Relaxed surfaces of BaK3Mo2Nb2O12 (Fdd2)

Miller indices refer to the conventional cell with roughly a = 15.9 Å, b = 11.3 Å, c = 11.3 Å. A slab's termination, or an adsorbate's site, needn't be the most stable one. Unless it was free, the lattice is the bulk crystal's, which may come from another functional.

A (100) slab (4 Ba, 12 K, 8 Mo, 8 Nb and 48 O atoms), relaxed in PBEsol with the first 40 atoms held:
80
Lattice="7.9474 0 0 -0.0005 7.9474 0 0 0 29.7371" pbc="T T F"
O 1.961 -0.001 11.885
O 3.975 1.986 11.88
O 7.943 1.986 11.882
Mo 0.012 3.971 11.919
O 1.96 3.973 11.901
Nb 3.936 3.973 11.913
O 5.976 3.972 11.905
O 3.975 5.96 11.906
O 7.943 5.959 11.904
Mo 0.012 7.945 11.867
Nb 3.936 7.946 11.874
O 5.976 7.945 11.881
K 1.981 1.993 13.877
K 5.959 1.992 13.878
O 3.976 3.987 13.903
O 7.945 3.975 13.877
K 1.981 5.962 13.875
Ba 5.961 5.959 13.877
O 3.986 7.934 13.877
O 7.934 7.945 13.85
Nb 0.001 0.037 15.841
Mo 0.002 3.961 15.834
O 5.962 3.978 15.849
O 0.002 5.945 15.848
O 5.961 7.946 15.847
Nb 3.975 0.037 15.88
O 0.001 2.013 15.852
O 3.974 2.013 15.868
O 1.988 3.978 15.871
Mo 3.976 3.961 15.886
O 3.975 5.945 15.872
O 1.987 7.946 15.873
K 1.985 1.992 17.842
K 5.954 1.993 17.844
O 0.002 3.987 17.817
O 3.972 3.975 17.844
Ba 1.988 5.959 17.844
K 5.955 5.962 17.845
O 0.013 7.934 17.844
O 3.96 7.945 17.87
O 1.986 3.972 7.692
O 5.963 3.959 7.745
O 0.006 5.985 7.828
O 5.949 0.003 7.908
O 3.982 1.969 7.887
O 7.942 1.959 7.865
O 3.968 5.977 7.86
O 2 7.942 7.887
Nb 0.017 3.994 7.989
Nb 3.959 3.99 7.961
Mo 0.02 7.936 8.038
Mo 3.958 7.936 7.998
O 0.003 3.976 9.84
O 3.974 3.972 9.828
O 3.961 0.001 9.866
K 1.982 1.974 9.875
Ba 5.962 1.968 9.878
K 1.982 5.974 9.893
K 5.959 5.971 9.871
O 0.012 7.941 9.89
O 2.008 0.008 19.811
O 0.013 1.986 19.821
O 3.96 1.984 19.845
O 2.002 3.963 19.797
O 5.931 3.973 19.841
O 3.969 5.962 19.838
O 7.946 5.96 19.83
Mo 3.984 3.973 19.864
Nb 7.906 3.974 19.9
Mo 3.978 7.944 19.894
O 5.927 7.946 19.853
Nb 7.9 7.945 19.918
O 3.916 0.037 21.724
Ba 1.97 2 21.743
O 3.914 3.936 21.704
O 0.077 0.068 21.787
K 5.948 1.999 21.836
O 0.068 3.907 21.774
K 1.972 5.953 21.837
K 5.94 5.942 21.854

A (011) slab (6 Ba, 18 K, 12 Mo, 12 Nb and 72 O atoms), relaxed in PBEsol with the first 40 atoms held:
120
Lattice="7.9474 0 0 0 15.8684 0 0 0 25.7738" pbc="T T F"
K 1.988 0.001 11.894
K 5.966 0 11.894
O 3.973 1.991 11.874
O 7.947 1.976 11.874
K 1.993 3.967 11.894
K 5.962 3.966 11.894
O 3.977 5.962 11.901
O 7.946 5.964 11.901
K 1.992 7.933 11.898
Ba 5.959 7.934 11.901
O 3.971 9.906 11.915
O 7.945 9.93 11.915
Ba 1.986 11.901 11.901
K 5.966 11.903 11.898
O 0.004 13.874 11.901
O 3.972 13.872 11.901
Nb 3.972 2.003 13.85
Nb 7.946 1.964 13.85
O 3.96 0 13.9
O 1.986 1.97 13.888
O 5.959 1.997 13.888
O 3.987 3.993 13.89
O 7.934 3.967 13.9
Nb 0.037 5.97 13.888
O 2.013 5.958 13.887
Mo 3.961 5.977 13.889
O 5.945 5.963 13.889
O 3.975 7.934 13.885
O 7.944 7.96 13.874
O 1.985 9.929 13.883
Mo 3.971 9.892 13.899
O 5.959 9.907 13.883
Mo 7.944 9.944 13.899
O 0.001 11.901 13.885
O 3.971 11.875 13.874
O 1.971 13.873 13.889
Nb 4.011 13.865 13.888
O 5.987 13.877 13.887
Mo 7.935 13.859 13.889
O 0.013 15.842 13.89
K 5.968 7.947 7.842
K 1.994 11.889 7.842
K 1.992 7.926 7.853
O 3.972 9.876 7.929
O 7.945 9.959 7.929
K 5.966 11.909 7.853
Ba 1.996 0.005 8.02
O 7.942 1.947 8.036
O 3.969 2.02 8.036
K 1.988 3.98 7.955
Ba 5.97 3.962 8.02
O 7.871 5.821 7.959
O 3.897 14.015 7.959
K 5.962 15.855 7.955
O 4.034 5.841 8.066
O 0.061 13.995 8.066
Nb 0.035 5.96 9.834
Nb 0 9.935 9.767
Nb 3.973 9.9 9.767
Nb 4.009 13.875 9.834
O 3.961 0.05 9.917
Mo -0.001 1.975 9.906
O 1.985 1.964 9.907
Mo 3.973 1.992 9.906
O 5.959 2.003 9.907
O 7.935 3.917 9.917
O 2.013 5.945 9.896
Mo 3.963 5.935 9.903
O 5.948 5.923 9.944
O 3.987 7.878 9.914
O 7.935 7.929 9.879
O 1.986 9.936 9.914
O 5.959 9.9 9.914
O 3.961 11.906 9.879
O 0.013 11.958 9.914
O 1.974 13.912 9.944
O 5.986 13.891 9.896
Mo 7.937 13.9 9.903
O 0.011 0.007 9.954
O 3.984 3.96 9.954
Ba 1.989 0.004 15.899
K 5.957 0 15.898
O 3.97 1.997 15.9
O 7.943 1.97 15.9
K 1.983 3.967 15.898
Ba 5.962 3.963 15.899
O 3.962 5.959 15.882
K 1.987 7.946 15.892
K 5.963 7.947 15.914
O 3.972 9.912 15.946
O 7.946 9.924 15.946
K 1.989 11.889 15.914
K 5.961 11.89 15.892
O 7.936 13.877 15.882
O 0.009 5.953 15.95
O 3.983 13.882 15.95
Mo 3.955 5.942 17.733
Mo 7.928 13.893 17.733
Mo 3.969 1.997 17.791
Mo 7.943 1.97 17.791
Nb 0.013 5.964 17.819
Nb 0.001 9.939 17.792
Nb 3.974 9.897 17.792
Nb 3.986 13.872 17.819
O 3.96 0.029 17.939
O 1.98 1.975 17.895
O 5.953 1.992 17.895
O 7.934 3.938 17.939
O 3.972 3.974 17.868
O 2.006 5.939 17.935
O 5.939 5.924 17.9
O 3.972 7.895 17.923
O 7.946 11.94 17.923
O 1.965 13.912 17.9
O 5.979 13.897 17.935
O 7.945 15.861 17.868
O 7.944 7.929 18.015
O 1.985 9.917 18.007
O 5.959 9.919 18.007
O 3.97 11.906 18.015

A (210) slab (8 Ba, 24 K, 16 Mo, 16 Nb and 96 O atoms), relaxed in PBEsol with the first 48 atoms held:
160
Lattice="11.2396 0 0 5.6198 13.7574 0 0 0 28.7918" pbc="T T F"
O 4.233 4.583 12.796
O 7.027 4.598 12.79
O 9.822 4.595 12.763
O 12.643 4.587 12.768
O 7.043 11.493 12.774
O 9.837 11.483 12.785
O 12.632 11.459 12.774
O 15.453 11.465 12.768
K 0.008 0.007 13.589
O 2.812 0.007 13.589
Ba 5.618 0.007 13.589
O 8.411 0.007 13.589
Nb 11.265 3.413 13.589
Mo 5.609 3.468 13.606
K 5.625 6.883 13.589
O 8.437 6.862 13.574
K 11.245 6.889 13.588
O 14.057 6.911 13.604
Mo 11.229 10.305 13.572
Nb 5.645 10.359 13.589
O 1.423 2.279 14.404
O 4.217 2.29 14.392
O 7.012 2.314 14.403
O 9.833 2.307 14.41
O 4.202 9.177 14.414
O 7.023 9.185 14.41
O 9.853 9.189 14.382
O 12.646 9.175 14.388
Mo 2.799 1.142 15.184
Nb 8.455 1.141 15.241
K 2.818 4.591 15.209
O 5.622 4.591 15.209
Ba 8.428 4.591 15.209
O 11.221 4.591 15.209
Nb 8.455 8.041 15.178
Mo 14.039 8.039 15.235
O 5.627 11.475 15.237
K 8.435 11.471 15.207
O 11.247 11.463 15.181
K 14.055 11.468 15.212
O 1.407 0.007 16.031
O 4.202 0.005 16.004
O 4.217 6.892 16.026
O 7.012 6.868 16.015
O 9.833 6.875 16.009
O 12.663 6.902 16.015
O 12.643 13.754 16.009
O 15.473 13.75 16.037
O 2.751 4.113 7.327
O 8.557 4.072 7.437
O 9.67 11.192 7.842
O 7.013 11.44 8.052
K 2.877 6.696 8.196
K 8.443 6.793 8.266
Ba 8.477 13.547 8.286
K 14.032 13.666 8.402
O 11.262 0.137 8.792
O 5.575 6.637 8.847
Nb 8.332 10.453 8.813
O 11.194 13.725 8.782
Nb 2.831 3.372 8.93
Mo 8.441 3.343 8.997
O 11.261 6.764 8.957
O 4.279 9.115 9.12
Mo 14.035 10.072 9.086
O 4.289 2.28 9.312
O 7.017 2.298 9.335
O 7.122 8.914 9.32
O 12.555 9.128 9.305
O 1.386 2.3 9.415
O 9.847 2.305 9.466
O 9.804 9.03 9.562
O 14.059 11.532 10.137
O 2.791 4.719 10.224
Nb 5.76 7.838 10.172
K 11.151 11.414 10.207
Nb 5.597 1.002 10.267
Mo 11.275 1.002 10.33
O 8.43 4.642 10.273
Mo 11.069 7.937 10.314
K 5.651 11.466 10.307
K 5.618 4.559 10.437
Ba 11.259 4.624 10.441
O 8.456 11.511 10.389
O 7.043 0.014 11.142
O 4.195 0.026 11.163
O 7.021 6.854 11.209
O 9.808 6.854 11.21
O 12.631 6.908 11.22
O 4.18 6.953 11.177
O 15.479 13.75 11.165
O 7.034 13.753 11.165
O 11.263 2.305 11.901
O 11.246 9.169 11.929
O 5.57 9.256 11.92
K 2.835 2.285 12.048
O 5.627 2.318 11.971
Nb 2.851 5.82 12.034
Mo 8.398 5.752 12.034
K 8.404 9.182 11.969
Mo 8.415 12.64 12.046
Nb 14.075 12.663 12.025
K 8.416 2.271 12.057
Ba 14.06 9.134 12.088
K 11.259 2.315 16.746
Nb 11.259 5.724 16.743
K 11.25 9.209 16.718
K 5.604 2.32 16.756
Mo 5.62 5.689 16.754
Ba 5.624 9.189 16.755
Nb 11.269 12.526 16.768
Mo 5.603 12.598 16.792
O 2.808 2.255 16.892
O 8.432 2.332 16.897
O 8.404 9.12 16.892
O 14.074 9.178 16.87
O 7.025 4.6 17.61
O 9.843 4.619 17.623
O 9.837 11.447 17.649
O 12.664 11.461 17.596
O 15.475 11.465 17.602
O 4.23 4.581 17.661
O 12.596 4.571 17.692
O 7.014 11.429 17.653
Ba 2.801 0.008 18.368
K 8.422 0 18.394
K 2.843 6.904 18.389
K 8.419 6.904 18.41
Nb 2.859 3.585 18.51
Mo 8.39 3.609 18.499
O 5.629 6.806 18.519
O 11.264 6.89 18.534
Mo 14.083 10.463 18.479
O 16.828 13.719 18.509
Nb 8.41 10.459 18.571
O 11.229 13.686 18.566
O 7.064 2.414 19.431
O 9.818 2.372 19.376
O 4.206 9.21 19.365
O 12.674 9.233 19.363
O 1.38 2.267 19.482
O 4.121 2.271 19.493
O 7.094 9.177 19.504
O 9.834 9.206 19.551
Mo 11.157 1.227 19.828
Mo 11.286 8.182 19.823
Nb 5.666 1.271 19.874
O 8.558 4.664 19.944
Nb 5.609 8.089 19.881
O 14.073 11.504 19.92
O 2.67 4.654 20.001
O 8.429 11.65 19.96
Ba 11.292 4.727 20.183
K 5.566 11.582 20.502
K 5.517 4.748 20.574
K 11.296 11.676 20.553
O 11.389 7.254 21.3
O 5.726 0.473 21.447
O 11.076 0.453 21.372
O 5.521 7.266 21.444

A (111) slab (4 Ba, 12 K, 8 Mo, 8 Nb and 48 O atoms), relaxed in PBEsol with the first 30 atoms held:
80
Lattice="7.9474 0 0 -3.9734 8.8736 0 0 0 29.1492" pbc="T T F"
O 0.002 0.001 12.367
O 3.971 0.029 12.368
K 1.993 4.439 12.367
Ba 5.96 4.436 12.369
O 1.986 1.766 13.248
Mo -0.003 1.745 13.256
Mo 3.971 1.791 13.279
O 5.959 1.785 13.258
O -0.001 6.198 13.251
O 3.978 6.2 13.253
O -0.003 3.529 14.121
O 3.975 3.548 14.143
K -1.985 7.988 14.14
K 1.993 7.987 14.139
O -0.001 0.889 15.006
O 3.973 0.903 15.013
O -2.002 5.309 15.029
Nb 0.037 5.303 15.025
O 2.013 5.313 15.03
Mo 3.961 5.296 15.024
K 1.993 2.66 15.916
K 5.962 2.659 15.916
O -0.013 7.088 15.933
O 3.987 7.069 15.912
Nb 3.972 0.028 16.785
O 5.959 0.005 16.817
O -0.002 4.442 16.816
O 3.977 4.44 16.816
O -1.988 8.855 16.805
Nb 3.973 8.867 16.767
K 1.97 5.515 6.723
O -0.805 8.41 6.94
O 2.112 8.328 7.136
O -0.025 4.597 7.923
O 4 4.656 7.932
Nb 4.397 0.086 8.071
Mo 7.424 0.088 8.252
K -1.952 6.356 8.358
O -0.019 1.74 8.654
O 4.02 1.819 8.663
Nb 0.006 3.786 9.5
Nb 3.978 3.774 9.471
O 0.02 8.019 9.623
O 1.983 3.496 9.652
O 5.969 3.583 9.724
O 3.877 7.988 9.711
Ba 2.01 1.008 10.618
O -0.012 5.343 10.619
O 3.987 5.349 10.634
K 5.927 1.048 10.805
O 0.013 2.606 11.526
O 3.955 2.616 11.538
O -1.981 7.137 11.461
Nb 0.052 7.121 11.528
O 1.99 7.111 11.53
Mo 3.959 7.092 11.551
Ba -1.988 6.139 17.607
K 1.994 6.143 17.62
O -0.029 1.74 17.704
O 4.002 1.782 17.682
Nb 0.038 3.445 18.643
O 2.006 3.489 18.583
Mo 3.963 3.488 18.583
O 5.958 3.542 18.554
O -0.02 8.13 18.723
O 3.994 8.099 18.714
Ba 5.961 0.924 19.544
O 3.944 5.244 19.55
K 1.992 0.905 19.631
O 0.037 5.241 19.669
O 4.037 2.679 20.247
O -1.975 6.959 20.166
O 1.98 7.049 20.196
O -0.07 2.612 20.326
Mo 0.007 7.018 20.259
Mo 3.964 6.963 20.255
K 2.011 4.239 21.239
K 5.955 4.351 21.25
O -0.02 7.496 21.909
O 4 7.237 21.953
